Relaxed structures: P63/mmc BN(0001) on R-3m NiCl2(0001)

7 cells of BN(0001) on 4 of NiCl2(0001), with [1-540] along [2-1-10]; the film is strained by +4.1% and +4.1% in the plane and +0.4% along its normal. The learned potential PET-MAD placed the film on the substrate, for up to three pairs of terminations. DFT then relaxed up to 6 Å on each side of the interface, with the rest of the substrate held and the rest of the film rigid, and the same atoms of each slab alone.

The interface (42 B, 32 Cl, 42 N and 16 Ni atoms), relaxed in r2SCAN+rVV10:
132
Lattice="6.8919 0 0 -3.4459 5.9685 0 0 0 53.76" pbc="T T F"
Cl 0 1.99 6.898
Cl 3.446 1.99 6.898
Cl -1.723 4.974 6.898
Cl 1.723 4.974 6.898
Ni 0 0 8.217
Ni 3.446 0 8.217
Ni -1.723 2.984 8.217
Ni 1.723 2.984 8.217
Cl 1.723 0.995 9.536
Cl 5.169 0.995 9.536
Cl 0 3.979 9.536
Cl 3.446 3.979 9.536
Cl 0 0 12.596
Cl 3.446 0 12.596
Cl -1.723 2.984 12.596
Cl 1.723 2.984 12.596
Ni 1.723 0.995 13.915
Ni 5.169 0.995 13.915
Ni 0 3.979 13.915
Ni 3.446 3.979 13.915
Cl 0 1.99 15.234
Cl 3.446 1.99 15.234
Cl -1.723 4.974 15.234
Cl 1.723 4.974 15.234
Cl 1.723 0.995 18.295
Cl 5.169 0.995 18.295
Cl 0 3.979 18.295
Cl 3.446 3.979 18.295
Ni 0 1.99 19.614
Ni 3.446 1.99 19.614
Ni -1.723 4.974 19.614
Ni 1.723 4.974 19.614
Cl 0 0 20.933
Cl 3.446 0 20.933
Cl -1.723 2.984 20.933
Cl 1.723 2.984 20.933
Cl 0 1.986 24.044
Cl 3.447 1.987 24.044
Cl -1.726 4.98 24.046
Cl 1.723 4.975 24.046
Ni 3.446 0 25.367
Ni 6.89 0.001 25.369
Ni -1.723 2.986 25.362
Ni 1.722 2.983 25.363
Cl 1.722 0.997 26.688
Cl 5.168 0.998 26.688
Cl -0.001 3.977 26.687
Cl 3.446 3.977 26.686
B 5.589 0.428 29.993
N 4.112 0.713 29.993
B 1.157 1.28 29.991
N -0.319 1.565 29.99
B 3.619 2.134 29.988
N 2.142 2.418 29.99
B -0.812 2.986 29.996
N 4.603 3.271 29.99
B 1.648 3.839 29.995
N 0.172 4.124 30.005
B 4.111 4.692 29.993
N 2.634 4.976 29.991
B -0.319 5.545 29.998
N -1.797 5.827 29.993
N 5.585 0.429 33.302
B 4.108 0.714 33.302
N 1.154 1.281 33.301
B -0.322 1.566 33.3
N 3.616 2.135 33.302
B 2.139 2.417 33.303
N -0.814 2.987 33.302
B 4.601 3.271 33.301
N 1.647 3.838 33.303
B 0.171 4.125 33.301
N 4.107 4.691 33.302
B 2.631 4.976 33.301
N -0.323 5.546 33.303
B -1.8 5.828 33.301
B 5.581 0.429 36.542
N 4.104 0.713 36.542
B 1.151 1.282 36.542
N -0.326 1.566 36.542
B 3.612 2.134 36.542
N 2.135 2.418 36.542
B -0.818 2.987 36.542
N 4.597 3.271 36.542
B 1.643 3.84 36.542
N 0.166 4.124 36.542
B 4.104 4.692 36.542
N 2.628 4.976 36.542
B -0.326 5.545 36.542
N -1.803 5.829 36.542
N 5.581 0.429 39.791
B 4.104 0.713 39.791
N 1.151 1.282 39.791
B -0.326 1.566 39.791
N 3.612 2.134 39.791
B 2.135 2.418 39.791
N -0.818 2.987 39.791
B 4.597 3.271 39.791
N 1.643 3.84 39.791
B 0.166 4.124 39.791
N 4.104 4.692 39.791
B 2.628 4.976 39.791
N -0.326 5.545 39.791
B -1.803 5.829 39.791
B 5.584 0.425 43.211
N 4.108 0.709 43.211
B 1.154 1.278 43.211
N -0.323 1.562 43.211
B 3.615 2.131 43.211
N 2.138 2.414 43.211
B -0.815 2.983 43.211
N 4.6 3.267 43.211
B 1.646 3.836 43.211
N 0.169 4.12 43.211
B 4.107 4.689 43.211
N 2.631 4.972 43.211
B -0.323 5.541 43.211
N -1.8 5.825 43.211
N 5.589 0.429 46.641
B 4.113 0.713 46.639
N 1.159 1.281 46.641
B -0.318 1.566 46.639
N 3.62 2.134 46.641
B 2.144 2.418 46.639
N -0.81 2.987 46.641
B 4.605 3.271 46.639
N 1.651 3.839 46.641
B 0.175 4.124 46.639
N 4.112 4.692 46.641
B 2.636 4.976 46.639
N -0.318 5.545 46.641
B -1.794 5.829 46.639

The strained slab of P63/mmc BN(0001) alone (42 B and 42 N atoms), relaxed in r2SCAN+rVV10:
84
Lattice="6.8919 0 0 -3.4459 5.9685 0 0 0 30.24" pbc="T T F"
B 5.592 0.427 6.658
N 4.115 0.712 6.656
B 1.162 1.28 6.658
N -0.315 1.564 6.656
B 3.624 2.133 6.658
N 2.147 2.417 6.656
B -0.806 2.985 6.658
N 4.608 3.27 6.656
B 1.655 3.838 6.658
N 0.177 4.122 6.656
B 4.115 4.69 6.658
N 2.638 4.975 6.656
B -0.315 5.543 6.658
N -1.792 5.827 6.656
N 5.587 0.429 10.059
B 4.11 0.714 10.058
N 1.157 1.281 10.059
B -0.32 1.566 10.058
N 3.618 2.136 10.059
B 2.141 2.419 10.058
N -0.812 2.987 10.059
B 4.603 3.272 10.058
N 1.649 3.84 10.059
B 0.172 4.124 10.058
N 4.11 4.693 10.059
B 2.633 4.977 10.058
N -0.32 5.545 10.059
B -1.797 5.829 10.058
B 5.581 0.43 13.485
N 4.104 0.715 13.485
B 1.15 1.283 13.485
N -0.327 1.567 13.485
B 3.612 2.135 13.485
N 2.135 2.42 13.485
B -0.819 2.988 13.485
N 4.596 3.272 13.485
B 1.643 3.841 13.485
N 0.166 4.125 13.485
B 4.104 4.694 13.485
N 2.627 4.978 13.485
B -0.327 5.546 13.485
N -1.803 5.83 13.485
N 5.581 0.43 16.734
B 4.104 0.715 16.734
N 1.15 1.283 16.734
B -0.327 1.567 16.734
N 3.612 2.135 16.734
B 2.135 2.42 16.734
N -0.819 2.988 16.734
B 4.596 3.272 16.734
N 1.643 3.841 16.734
B 0.166 4.125 16.734
N 4.104 4.694 16.734
B 2.627 4.978 16.734
N -0.327 5.546 16.734
B -1.803 5.83 16.734
B 5.584 0.427 20.154
N 4.107 0.71 20.154
B 1.153 1.279 20.154
N -0.323 1.563 20.154
B 3.615 2.132 20.154
N 2.138 2.416 20.154
B -0.816 2.985 20.154
N 4.599 3.268 20.154
B 1.646 3.837 20.154
N 0.169 4.121 20.154
B 4.107 4.69 20.154
N 2.63 4.973 20.154
B -0.323 5.542 20.154
N -1.8 5.826 20.154
N 5.589 0.43 23.584
B 4.112 0.714 23.582
N 1.159 1.283 23.584
B -0.318 1.567 23.582
N 3.62 2.135 23.584
B 2.143 2.42 23.582
N -0.811 2.988 23.584
B 4.605 3.272 23.582
N 1.651 3.841 23.584
B 0.174 4.125 23.582
N 4.112 4.693 23.584
B 2.636 4.978 23.582
N -0.318 5.546 23.584
B -1.795 5.83 23.582
